Relaxed surfaces of CsLi17O36Nb18 (P-3)

Miller indices refer to the conventional cell with roughly a = 5.0 Å, c = 33.6 Å. A slab's termination, or an adsorbate's site, needn't be the most stable one. Unless it was free, the lattice is the bulk crystal's, which may come from another functional.

A (0001) slab (2 Cs, 34 Li, 36 Nb and 72 O atoms), relaxed in r2SCAN:
144
Lattice="5.0406 0 0 0 8.7306 0 0 0 49.9667" pbc="T T F"
Cs 0.014 8.707 8.361
Li 5.024 5.663 9.742
Li 2.512 1.605 9.785
O 3.335 0.057 10.609
O 0.87 1.468 10.64
O 0.814 7.225 10.616
O 3.356 2.908 10.69
O 0.83 4.369 10.693
O 3.398 5.81 10.663
Nb 1.697 5.819 11.942
Nb 4.192 7.285 11.929
Nb 1.675 8.718 11.93
Nb 4.214 1.462 11.952
Nb 1.673 2.927 11.971
Nb 4.194 4.355 11.971
O 3.359 0 13.255
O 0.846 1.444 13.272
O 3.358 2.903 13.291
O 0.84 4.378 13.289
O 3.364 5.834 13.272
O 0.839 7.278 13.253
Li 2.52 1.453 14.545
Li 0.003 5.826 14.543
Li 2.526 7.276 14.543
Li 0.008 8.729 14.543
Li 5.035 2.911 14.561
Li 2.513 4.369 14.559
O 1.681 0 15.842
O 4.201 1.455 15.844
O 1.679 2.911 15.845
O 4.2 4.366 15.845
O 1.681 5.822 15.844
O 4.202 7.277 15.842
Nb 3.361 0.001 17.162
Nb 0.84 1.455 17.163
Nb 3.36 2.911 17.164
Nb 0.84 4.366 17.164
Nb 3.361 5.821 17.163
Nb 0.841 7.276 17.162
O 1.681 0 18.485
O 4.201 1.455 18.485
O 1.68 2.911 18.486
O 4.2 4.366 18.486
O 1.68 5.822 18.485
O 4.201 7.277 18.484
Li 0 0 19.766
Li 2.52 1.455 19.766
Li 0 2.91 19.767
Li 2.521 4.366 19.767
Li 0 5.821 19.766
Li 2.52 7.276 19.766
O 3.36 0 21.056
O 0.84 1.455 21.056
O 3.361 2.91 21.056
O 0.84 4.366 21.056
O 3.361 5.821 21.056
O 0.84 7.276 21.056
Nb 1.68 0 22.376
Nb 4.201 1.455 22.376
Nb 1.68 2.91 22.376
Nb 4.201 4.366 22.376
Nb 1.68 5.821 22.376
Nb 4.201 7.276 22.376
O 3.36 0 23.698
O 0.84 1.455 23.698
O 3.36 2.91 23.698
O 0.84 4.366 23.698
O 3.36 5.821 23.698
O 0.84 7.276 23.698
Li 0 0 24.983
Li 2.52 1.455 24.983
Li 0 2.91 24.983
Li 2.52 4.365 24.983
Li 0 5.82 24.983
Li 2.52 7.275 24.983
O 1.68 0 26.269
O 4.2 1.455 26.269
O 1.68 2.91 26.269
O 4.2 4.365 26.269
O 1.68 5.82 26.269
O 4.2 7.275 26.269
Nb 3.36 0 27.59
Nb 0.84 1.455 27.59
Nb 3.36 2.91 27.59
Nb 0.84 4.365 27.59
Nb 3.36 5.82 27.59
Nb 0.84 7.275 27.59
O 1.68 0 28.91
O 4.2 1.455 28.91
O 1.68 2.91 28.91
O 4.2 4.365 28.911
O 1.68 5.82 28.911
O 4.2 7.275 28.91
Li 0 -0.001 30.2
Li 2.52 1.455 30.2
Li 0 2.91 30.2
Li 2.52 4.365 30.201
Li 0 5.82 30.201
Li 2.52 7.275 30.201
O 0.84 1.455 31.481
O 3.36 2.91 31.481
O 0.84 4.365 31.482
O 3.36 5.819 31.482
O 0.84 7.274 31.481
O 3.361 8.73 31.481
Nb 4.201 1.455 32.803
Nb 1.68 2.91 32.804
Nb 4.2 4.365 32.805
Nb 1.68 5.82 32.805
Nb 4.2 7.275 32.804
Nb 1.68 8.73 32.803
O 3.361 -0.001 34.121
O 0.841 1.454 34.121
O 3.36 2.91 34.123
O 0.839 4.365 34.125
O 3.359 5.819 34.125
O 0.839 7.274 34.123
Li 2.526 1.455 35.405
Li 0.001 2.913 35.421
Li 2.513 4.367 35.424
Li 5.035 5.82 35.424
Li 2.517 7.27 35.424
Li 0.007 8.727 35.407
O 4.203 1.463 36.675
O 1.675 2.921 36.695
O 4.202 4.366 36.712
O 1.681 5.818 36.714
O 4.197 7.261 36.695
O 1.68 8.718 36.678
Nb 3.367 0.01 37.996
Nb 0.847 1.438 37.996
Nb 3.347 2.903 38.014
Nb 0.845 4.378 38.037
Nb 3.369 5.811 38.037
Nb 0.823 7.277 38.024
O 4.205 1.457 39.276
O 1.65 2.897 39.327
O 4.163 7.285 39.303
O 1.69 8.727 39.274
O 4.226 4.308 39.357
O 1.706 5.871 39.351
Li 0.008 2.761 40.181
Li 2.537 7.433 40.224
Cs 2.506 4.389 41.606

A (11-20) slab (5 Cs, 85 Li, 90 Nb and 180 O atoms), relaxed in r2SCAN:
360
Lattice="8.7306 0 0 0 33.5867 0 0 0 29.8479" pbc="T T F"
Nb 2.99 12.857 8.241
Nb 0.015 2.591 8.347
Nb 2.925 2.591 8.347
Nb 5.835 2.591 8.347
Nb 0.084 12.902 8.263
Nb 5.898 12.902 8.266
Nb 2.865 25.761 8.37
Nb 5.775 25.761 8.371
Nb 8.686 25.761 8.37
O 4.414 14.235 8.922
O 7.357 14.215 8.908
O 1.575 14.267 8.918
O 1.47 1.263 9.098
O 4.38 1.263 9.098
O 7.291 1.263 9.098
O 1.47 3.922 9.093
O 4.38 3.922 9.093
O 7.29 3.922 9.093
O 1.525 11.604 9.078
O 4.453 11.6 9.075
O 7.355 11.619 9.057
O 1.411 24.435 9.12
O 4.32 24.436 9.12
O 7.231 24.435 9.12
O 1.41 27.091 9.116
O 4.32 27.092 9.116
O 7.231 27.091 9.116
Cs 8.709 16.891 9.34
Li 3.02 15.157 9.708
Li 5.693 18.773 9.669
Li 0.035 5.248 10.022
Li 2.945 5.248 10.022
Li 5.856 5.248 10.022
Li 0.067 10.343 10.011
Li 2.97 10.344 10.02
Li 5.876 10.338 10.011
Li 2.884 28.414 10.042
Li 5.794 28.414 10.042
Li 8.704 28.414 10.042
Li 2.906 33.529 10.029
Li 5.816 33.529 10.029
Li 8.726 33.529 10.029
Li 2.855 23.121 10.078
Li 5.754 23.119 10.089
Li 8.658 23.116 10.08
O 7.121 19.317 10.648
Nb 1.518 13.016 10.708
Nb 4.458 13.005 10.708
Nb 7.353 13.006 10.693
O 4.339 19.341 10.683
Nb 1.47 2.596 10.772
Nb 4.38 2.596 10.772
Nb 7.291 2.596 10.772
O 1.497 6.487 10.767
O 4.408 6.486 10.768
O 7.318 6.487 10.767
O 1.504 9.116 10.764
O 4.414 9.116 10.764
O 7.324 9.117 10.761
O 1.374 19.242 10.783
O 1.376 21.866 10.8
O 4.3 21.915 10.834
O 7.196 21.907 10.828
Nb 1.41 25.764 10.797
Nb 4.32 25.765 10.797
Nb 7.23 25.765 10.797
O 1.437 29.656 10.784
O 4.347 29.656 10.785
O 7.257 29.656 10.785
O 1.443 32.289 10.779
O 4.353 32.289 10.779
O 7.264 32.289 10.779
Nb 0.045 7.806 11.488
Nb 2.956 7.805 11.489
Nb 5.866 7.806 11.489
O 0.053 14.338 11.525
O 2.987 14.325 11.45
O 5.923 14.322 11.532
Nb 2.839 20.545 11.491
Nb 8.642 20.534 11.492
Nb 2.895 30.974 11.506
Nb 5.805 30.974 11.506
Nb 8.716 30.974 11.506
O 0.014 1.289 11.611
O 2.924 1.289 11.611
O 5.834 1.289 11.611
O 0.016 3.906 11.606
O 2.927 3.906 11.606
O 5.837 3.906 11.606
O 0.076 11.724 11.579
O 2.983 11.726 11.566
O 5.899 11.717 11.581
Nb 5.746 20.581 11.561
O 2.862 24.459 11.634
O 5.774 24.462 11.636
O 8.685 24.458 11.635
O 2.866 27.074 11.631
O 5.777 27.075 11.631
O 8.687 27.074 11.631
Cs 4.396 16.841 12.233
Li 7.356 15.195 12.338
Li 1.488 5.245 12.387
Li 4.398 5.245 12.387
Li 7.308 5.245 12.387
Li 1.512 10.392 12.373
Li 4.426 10.39 12.374
Li 7.334 10.397 12.37
Li 1.372 18.374 12.368
Li 1.387 23.093 12.431
Li 4.292 23.118 12.441
Li 7.222 23.116 12.44
Li 1.427 28.408 12.408
Li 4.337 28.408 12.408
Li 7.247 28.408 12.408
Li 1.453 33.542 12.395
Li 4.363 33.542 12.395
Li 7.273 33.542 12.395
O 0.044 6.515 13.189
O 2.954 6.515 13.19
O 5.864 6.515 13.19
O 0.046 9.117 13.18
O 2.957 9.116 13.179
O 5.867 9.116 13.18
Nb 0.088 13.059 13.246
Nb 2.985 13.057 13.224
O 2.813 19.248 13.182
O 8.672 19.248 13.18
O 5.748 19.259 13.249
O 2.824 21.834 13.227
O 8.665 21.83 13.226
O 2.894 29.678 13.207
O 5.804 29.678 13.207
O 8.714 29.678 13.207
O 2.896 32.277 13.201
O 5.807 32.277 13.201
O 8.717 32.277 13.201
Nb 0.015 2.602 13.291
Nb 2.925 2.602 13.291
Nb 5.835 2.602 13.291
Nb 5.885 13.052 13.251
O 5.748 21.849 13.267
Nb 2.864 25.764 13.314
Nb 5.775 25.764 13.315
Nb 8.686 25.764 13.314
Nb 1.5 7.82 14.025
Nb 4.411 7.82 14.025
Nb 7.321 7.82 14.024
O 7.343 14.367 14.032
Nb 1.44 30.979 14.045
Nb 4.35 30.979 14.045
Nb 7.26 30.979 14.045
O 1.469 1.28 14.124
O 4.379 1.28 14.123
O 7.289 1.28 14.124
O 1.472 3.927 14.117
O 4.382 3.927 14.117
O 7.292 3.927 14.117
O 1.53 11.736 14.083
O 4.436 11.732 14.084
O 7.352 11.737 14.085
O 1.561 14.371 14.09
O 4.418 14.365 14.094
Nb 1.381 20.524 14.079
Nb 4.272 20.534 14.07
Nb 7.217 20.531 14.069
O 1.408 24.439 14.146
O 4.317 24.44 14.145
O 7.23 24.439 14.145
O 1.411 27.089 14.141
O 4.321 27.089 14.141
O 7.232 27.089 14.141
Li 0 0 14.924
Li 2.91 0 14.924
Li 5.82 0 14.924
Li 0.031 5.215 14.911
Li 2.941 5.215 14.911
Li 5.851 5.215 14.911
Li 0.057 10.448 14.893
Li 5.886 10.445 14.896
Li 2.972 10.456 14.897
Li 2.996 15.199 14.937
Cs 0 16.793 14.924
Li 5.735 18.388 14.911
Li 2.88 28.371 14.937
Li 5.79 28.371 14.937
Li 8.7 28.371 14.937
Li 2.845 23.141 14.952
Li 5.759 23.131 14.951
Li 8.673 23.139 14.954
O 1.499 6.498 15.707
O 4.409 6.497 15.707
O 7.319 6.497 15.707
O 1.501 9.147 15.703
O 4.413 9.147 15.703
O 7.322 9.148 15.702
O 1.439 29.66 15.73
O 4.349 29.66 15.73
O 7.259 29.659 15.73
O 1.442 32.307 15.724
O 4.352 32.307 15.724
O 7.262 32.307 15.724
Nb 1.47 2.607 15.803
Nb 4.38 2.607 15.803
Nb 7.291 2.608 15.803
Nb 1.514 13.056 15.779
Nb 4.459 13.053 15.777
Nb 7.349 13.063 15.769
O 1.388 19.22 15.816
O 4.313 19.222 15.753
O 7.169 19.216 15.758
O 1.379 21.85 15.763
O 4.294 21.855 15.764
O 7.201 21.85 15.765
Nb 1.41 25.767 15.824
Nb 4.32 25.767 15.823
Nb 7.23 25.767 15.823
Nb 0.045 7.823 16.533
Nb 2.955 7.822 16.533
Nb 5.866 7.823 16.534
O 0.014 1.31 16.647
O 2.924 1.31 16.647
O 5.834 1.31 16.647
O 0.016 3.908 16.641
O 2.927 3.908 16.641
O 5.837 3.908 16.641
O 2.983 11.738 16.581
O 0.066 11.757 16.622
O 5.907 11.753 16.621
O 2.983 14.327 16.599
Nb 2.846 20.535 16.597
Nb 5.746 20.53 16.624
Nb 8.643 20.528 16.602
Nb 2.895 30.985 16.557
Nb 5.805 30.985 16.557
Nb 8.716 30.985 16.557
O 0.058 14.338 16.668
O 5.918 14.339 16.666
O 2.863 24.471 16.668
O 5.774 24.471 16.669
O 8.684 24.47 16.668
O 2.866 27.072 16.658
O 5.777 27.072 16.658
O 8.687 27.072 16.658
Li 1.483 5.179 17.44
Li 4.393 5.179 17.44
Li 7.304 5.179 17.44
Li 1.509 10.471 17.408
Li 4.439 10.469 17.407
Li 7.343 10.493 17.417
Li 1.457 0.045 17.453
Li 4.368 0.045 17.453
Li 7.278 0.045 17.453
Li 7.359 15.212 17.48
Li 1.375 18.392 17.51
Li 1.396 23.19 17.478
Li 4.305 23.197 17.474
Li 7.219 23.195 17.475
Li 1.422 28.341 17.461
Li 4.332 28.342 17.461
Li 7.243 28.341 17.461
Cs 4.334 16.745 17.615
O 0.044 6.513 18.217
O 2.954 6.512 18.217
O 5.865 6.513 18.217
O 0.045 9.129 18.213
O 2.957 9.124 18.212
O 5.869 9.128 18.213
O 2.894 29.681 18.242
O 5.804 29.681 18.242
O 8.714 29.681 18.242
O 2.897 32.298 18.237
O 5.807 32.298 18.237
O 8.717 32.297 18.237
Nb 0.015 2.613 18.342
Nb 2.925 2.613 18.342
Nb 5.835 2.613 18.342
Nb 2.984 13.006 18.287
O 8.678 19.248 18.323
O 2.808 19.264 18.316
O 2.832 21.87 18.267
O 5.748 21.861 18.282
O 8.655 21.863 18.269
Nb 5.891 13.042 18.357
Nb 0.089 13.052 18.356
O 5.743 19.262 18.398
Nb 2.865 25.781 18.359
Nb 5.775 25.782 18.359
Nb 8.685 25.781 18.36
O 1.535 11.68 19.02
O 4.43 11.672 19.014
O 7.354 11.721 19.048
O 1.467 1.298 19.069
O 4.377 1.298 19.069
O 7.287 1.298 19.069
O 1.473 3.93 19.063
O 4.383 3.93 19.063
O 7.294 3.93 19.063
Nb 1.5 7.822 19.051
Nb 4.41 7.821 19.051
Nb 7.321 7.822 19.051
O 7.356 14.344 19.065
Nb 4.272 20.582 19.14
Nb 7.212 20.57 19.14
O 1.406 24.469 19.087
O 4.317 24.471 19.084
O 7.227 24.47 19.084
O 1.413 27.1 19.081
O 4.323 27.1 19.08
O 7.234 27.1 19.081
Nb 1.44 30.991 19.076
Nb 4.35 30.991 19.076
Nb 7.26 30.991 19.076
O 4.392 14.246 19.165
O 1.61 14.269 19.2
Nb 1.378 20.58 19.155
Li 0.005 0.058 19.819
Li 2.915 0.058 19.819
Li 5.825 0.058 19.819
Li 0.026 5.173 19.806
Li 2.937 5.173 19.806
Li 5.847 5.173 19.806
Li 0.072 10.471 19.768
Li 2.976 10.468 19.759
Li 5.876 10.465 19.77
Li 2.854 23.248 19.837
Li 5.76 23.243 19.828
Li 8.664 23.244 19.837
Li 2.875 28.339 19.826
Li 5.785 28.339 19.826
Li 8.695 28.339 19.826
Li 5.711 18.43 20.14
Li 3.038 14.814 20.179
Cs 0.022 16.696 20.507
O 1.5 6.495 20.732
O 4.411 6.495 20.732
O 7.321 6.495 20.732
O 1.5 9.151 20.728
O 4.41 9.151 20.728
O 7.32 9.152 20.727
O 1.44 32.324 20.75
O 4.35 32.324 20.75
O 7.26 32.324 20.75
O 1.375 21.968 20.791
O 4.278 21.986 20.773
O 7.206 21.982 20.77
O 1.44 29.665 20.755
O 4.35 29.665 20.755
O 7.261 29.665 20.755
O 7.156 19.32 20.93
O 1.374 19.372 20.94
O 4.317 19.352 20.926
Nb 0.045 7.826 21.477
Nb 2.955 7.825 21.477
Nb 5.866 7.825 21.478
Nb 2.895 30.995 21.501
Nb 5.805 30.996 21.501
Nb 8.716 30.995 21.501
Nb 2.833 20.685 21.582
Nb 5.741 20.729 21.607
Nb 8.646 20.684 21.585

A (2-1-12) slab (5 Cs, 85 Li, 90 Nb and 180 O atoms), relaxed in r2SCAN:
360
Lattice="8.7306 0 0 0 33.9629 0 0 0 31.9943" pbc="T T F"
Nb 2.886 25.068 8.295
Nb 5.796 25.062 8.295
Nb 8.706 25.064 8.295
Li 8.574 11.876 8.669
O 1.432 23.642 8.819
O 4.339 23.641 8.82
O 7.252 23.635 8.82
O 1.429 26.256 9.246
O 4.342 26.255 9.246
O 7.251 26.253 9.244
Li 5.785 22.155 9.538
Li 8.698 22.166 9.529
Li 2.88 22.204 9.554
O 1.36 18.366 9.686
O 4.404 18.417 9.655
Nb 0.008 1.356 9.907
Nb 2.919 1.356 9.907
Nb 5.829 1.356 9.907
O 7.332 11.655 9.927
Cs 4.802 15.709 10.017
O 7.232 20.803 10.04
O 1.434 20.911 10.108
O 4.319 20.921 10.135
Li 2.894 27.403 10.367
Li 5.804 27.402 10.366
Li 8.715 27.403 10.366
O 1.464 33.889 10.44
O 4.374 33.889 10.439
O 7.284 33.889 10.44
Nb 5.738 19.435 10.64
Nb 0.006 19.451 10.626
Nb 2.885 19.47 10.567
Nb 1.43 24.675 10.692
Nb 4.342 24.674 10.692
Nb 7.251 24.671 10.691
O 1.463 2.552 10.854
O 4.374 2.552 10.854
O 7.284 2.552 10.854
Li 1.424 17.118 10.993
Li -0.001 32.44 11.156
Li 2.909 32.44 11.156
Li 5.82 32.44 11.156
O 8.702 23.25 11.307
O 2.884 23.26 11.313
O 5.799 23.25 11.309
O 1.445 28.505 11.295
O 4.355 28.505 11.295
O 7.265 28.505 11.295
Nb 0.045 11.542 11.407
Nb 2.941 11.506 11.374
Nb 5.878 11.538 11.364
O 2.887 25.832 11.726
O 5.798 25.828 11.726
O 8.706 25.829 11.726
O 1.449 31.102 11.705
O 4.359 31.102 11.705
O 7.269 31.102 11.705
Li 1.433 21.81 11.898
Li 4.324 21.815 11.905
Li 7.239 21.793 11.889
Li 0.018 3.713 11.982
Li 2.928 3.714 11.981
Li 5.838 3.714 11.982
O 1.467 10.151 12.037
O 4.435 10.165 12.012
O 2.846 17.881 11.997
O 8.729 17.874 12.011
O 7.317 10.12 12.075
O 5.774 17.842 12.057
Nb 2.902 29.69 12.216
Nb 5.812 29.69 12.216
Nb 8.722 29.69 12.216
Nb 1.464 0.978 12.303
Nb 4.374 0.978 12.303
Nb 7.284 0.978 12.303
O 4.399 12.743 12.269
O 7.302 12.735 12.336
O 1.525 12.75 12.318
O 2.864 20.413 12.497
O 5.789 20.407 12.511
O 8.687 20.414 12.507
Li 1.44 27.017 12.702
Li 4.35 27.017 12.701
Li 7.26 27.016 12.701
Li 0.019 8.748 12.77
Li 2.94 8.739 12.79
Li 5.876 8.748 12.769
O 1.479 4.817 12.911
O 4.389 4.817 12.911
O 7.299 4.816 12.912
O 0.008 33.518 12.925
O 2.918 33.518 12.925
O 5.828 33.518 12.925
Nb 1.422 18.971 13.12
Nb 4.304 18.977 13.1
Nb 7.246 18.963 13.094
Li 2.983 13.515 13.22
Cs 8.619 15.11 13.19
Nb 2.885 24.269 13.179
Nb 5.796 24.265 13.178
Nb 8.705 24.265 13.177
O 0.009 2.138 13.334
O 2.919 2.138 13.334
O 5.83 2.138 13.334
O 1.483 7.414 13.323
O 4.393 7.415 13.321
O 7.304 7.411 13.326
Li 5.737 16.716 13.549
Li 1.454 32.08 13.497
Li 4.364 32.08 13.497
Li 7.274 32.08 13.497
O 2.901 28.139 13.689
O 5.811 28.139 13.688
O 8.722 28.139 13.688
Nb 0.026 6.004 13.834
Nb 2.936 6.005 13.833
Nb 5.846 6.005 13.833
O 1.43 22.826 13.785
O 4.339 22.826 13.784
O 7.25 22.824 13.785
Nb 1.49 11.261 13.885
Nb 4.429 11.262 13.87
Nb 7.318 11.255 13.876
O 2.903 30.704 14.097
O 5.813 30.704 14.097
O 8.723 30.704 14.097
O 1.43 25.44 14.207
O 4.342 25.439 14.208
O 7.251 25.438 14.207
Li 1.474 3.336 14.315
Li 4.384 3.336 14.314
Li 7.294 3.336 14.315
Li 2.876 21.411 14.385
Li 5.789 21.395 14.382
Li 8.694 21.405 14.38
O 5.864 9.847 14.537
O 0.045 9.85 14.545
O 2.957 9.851 14.522
O 7.188 17.396 14.55
O 1.415 17.399 14.605
O 4.341 17.412 14.551
Nb 1.447 29.288 14.723
Nb 4.357 29.288 14.723
Nb 7.267 29.288 14.723
Nb 0.008 0.582 14.791
Nb 2.919 0.582 14.791
Nb 5.829 0.582 14.791
O 2.957 12.455 14.815
O 0.023 12.442 14.902
O 5.897 12.436 14.899
O 1.41 20.003 14.986
O 4.329 20.005 14.982
O 7.224 19.995 14.98
Li 1.487 8.421 15.112
Li 4.4 8.421 15.11
Li 7.312 8.423 15.119
Li 2.893 26.573 15.194
Li 5.803 26.573 15.193
Li 8.714 26.573 15.193
O 0.025 4.458 15.306
O 2.935 4.458 15.306
O 5.844 4.458 15.306
O 1.463 33.108 15.402
O 4.373 33.108 15.402
O 7.283 33.108 15.402
Nb 2.877 18.569 15.599
Nb 5.774 18.557 15.622
Nb 8.67 18.561 15.597
O 0.026 7.026 15.713
O 2.936 7.027 15.712
O 5.846 7.026 15.713
Nb 1.43 23.863 15.655
Nb 4.341 23.863 15.655
Nb 7.25 23.862 15.655
O 1.464 1.758 15.818
O 4.375 1.758 15.818
O 7.285 1.758 15.818
Li 7.34 13.165 15.867
Cs 4.365 14.737 15.997
Li 0 31.719 15.997
Li 2.91 31.719 15.997
Li 5.82 31.719 15.997
Li 1.391 16.309 16.128
O 1.446 27.716 16.177
O 4.356 27.716 16.176
O 7.266 27.716 16.176
Nb 1.48 5.612 16.339
Nb 4.39 5.612 16.339
Nb 7.301 5.611 16.339
O 2.884 22.448 16.281
O 5.795 22.448 16.283
O 8.704 22.448 16.281
Nb 0.06 10.913 16.398
Nb 2.957 10.917 16.372
Nb 5.854 10.905 16.395
O 1.448 30.329 16.592
O 4.358 30.329 16.592
O 7.268 30.329 16.592
O 2.886 25.017 16.689
O 5.796 25.016 16.689
O 8.706 25.017 16.688
Li 0.017 2.902 16.802
Li 2.927 2.901 16.802
Li 5.837 2.901 16.8
Li 1.419 21.052 16.875
Li 4.33 21.053 16.885
Li 7.244 21.053 16.883
O 1.507 9.479 17.014
O 4.402 9.469 17.012
O 7.32 9.471 17.008
O 2.834 17.038 17.095
O 8.707 17.032 17.092
O 5.774 17.019 17.179
Nb 2.902 28.892 17.204
Nb 5.812 28.892 17.203
Nb 8.722 28.892 17.204
Nb 1.463 0.186 17.271
Nb 4.374 0.186 17.271
Nb 7.284 0.186 17.271
O 1.543 12.078 17.444
O 4.389 12.062 17.444
O 7.315 12.075 17.39
O 8.685 19.624 17.449
O 2.867 19.627 17.457
O 5.773 19.623 17.472
Li 0.037 8.069 17.614
Li 2.941 8.079 17.612
Li 5.855 8.063 17.61
Li 1.437 26.139 17.68
Li 4.347 26.138 17.68
Li 7.257 26.138 17.679
O 1.479 4.036 17.788
O 4.388 4.035 17.787
O 7.3 4.034 17.787
O 0.008 32.733 17.897
O 2.918 32.733 17.897
O 5.828 32.733 17.897
Nb 1.413 18.219 18.119
Nb 4.301 18.212 18.124
Nb 7.241 18.214 18.109
O 4.392 6.649 18.21
O 7.3 6.648 18.21
O 1.481 6.65 18.209
Nb 2.885 23.469 18.161
Nb 5.795 23.469 18.162
Nb 8.705 23.47 18.161
O 0.009 1.335 18.306
O 2.919 1.335 18.306
O 5.829 1.335 18.306
Li 2.994 12.758 18.445
Li 1.456 31.357 18.497
Li 4.367 31.357 18.497
Li 7.277 31.357 18.497
O 1.427 22.064 18.668
O 4.338 22.059 18.673
O 7.248 22.06 18.672
O 2.901 27.336 18.66
O 5.811 27.336 18.66
O 8.721 27.336 18.66
Nb 0.025 5.209 18.817
Nb 2.934 5.209 18.816
Nb 5.845 5.205 18.816
Cs 0.111 14.364 18.804
Li 5.747 15.96 18.775
Nb 1.485 10.511 18.9
Nb 4.427 10.497 18.894
Nb 7.309 10.503 18.874
O 1.432 24.658 19.083
O 4.342 24.657 19.084
O 7.252 24.658 19.084
O 2.903 29.919 19.069
O 5.813 29.919 19.069
O 8.723 29.919 19.069
Li 2.855 20.727 19.225
Li 5.79 20.735 19.204
Li 8.712 20.727 19.224
Li 1.471 2.459 19.294
Li 4.381 2.458 19.293
Li 7.291 2.458 19.293
O 0.044 9.06 19.487
O 2.941 9.067 19.483
O 5.866 9.061 19.497
O 1.428 16.74 19.658
O 4.332 16.732 19.725
O 7.206 16.724 19.677
Nb 1.447 28.497 19.691
Nb 4.357 28.497 19.691
Nb 7.267 28.497 19.691
Nb 0.008 33.748 19.778
Nb 2.919 33.748 19.778
Nb 5.829 33.747 19.778
O 2.957 11.632 19.937
O 1.413 19.354 19.92
O 0.002 11.601 19.983
O 5.884 11.593 19.997
O 4.295 19.309 19.982
O 7.263 19.323 19.957
Li 2.892 25.761 20.012
Li 5.802 25.761 20.013
Li 8.712 25.761 20.012
Li 1.492 7.681 20.106
Li 4.406 7.659 20.089
Li 7.298 7.665 20.096
O 0.025 3.646 20.269
O 2.933 3.646 20.269
O 5.844 3.643 20.268
O 1.462 32.335 20.289
O 4.372 32.335 20.289
O 7.282 32.335 20.289
Nb 2.853 17.936 20.63
Nb 8.686 17.932 20.587
Nb 5.789 17.969 20.621
O 1.465 0.969 20.7
O 4.375 0.969 20.699
O 7.286 0.969 20.699
O 0.028 6.225 20.687
O 2.931 6.224 20.685
O 5.847 6.214 20.681
Li 0.001 30.997 20.838
Li 2.911 30.997 20.838
Li 5.821 30.997 20.838
Li 7.306 12.356 21.001
O 1.447 26.923 21.14
O 4.357 26.923 21.14
O 7.267 26.923 21.14
Nb 1.479 4.803 21.303
Nb 4.389 4.8 21.302
Nb 7.301 4.8 21.303
Nb 2.993 10.039 21.354
Nb 5.845 10.005 21.427
Nb 8.724 10.023 21.369
Li 0.016 2.072 21.628
Li 2.926 2.072 21.629
Li 5.836 2.071 21.627
O 1.447 29.548 21.555
O 4.357 29.548 21.555
O 7.267 29.548 21.555
O 4.412 8.554 21.859
O 7.297 8.564 21.886
O 1.498 8.671 21.954
Cs 3.929 13.766 21.978
O 1.399 17.819 22.067
Nb 2.902 28.118 22.087
Nb 5.812 28.118 22.087
Nb 8.722 28.118 22.087
O 4.327 11.057 22.339
O 7.37 11.109 22.308
Li 5.851 7.27 22.44
Li 0.033 7.308 22.465
Li 2.946 7.319 22.456
O 1.48 3.221 22.75
O 4.388 3.219 22.748
O 7.301 3.218 22.748
O 1.478 5.84 23.174
O 4.392 5.834 23.174
O 7.299 5.832 23.175
Li 0.157 17.598 23.325
Nb 0.024 4.41 23.699
Nb 2.935 4.412 23.699
Nb 5.845 4.407 23.699
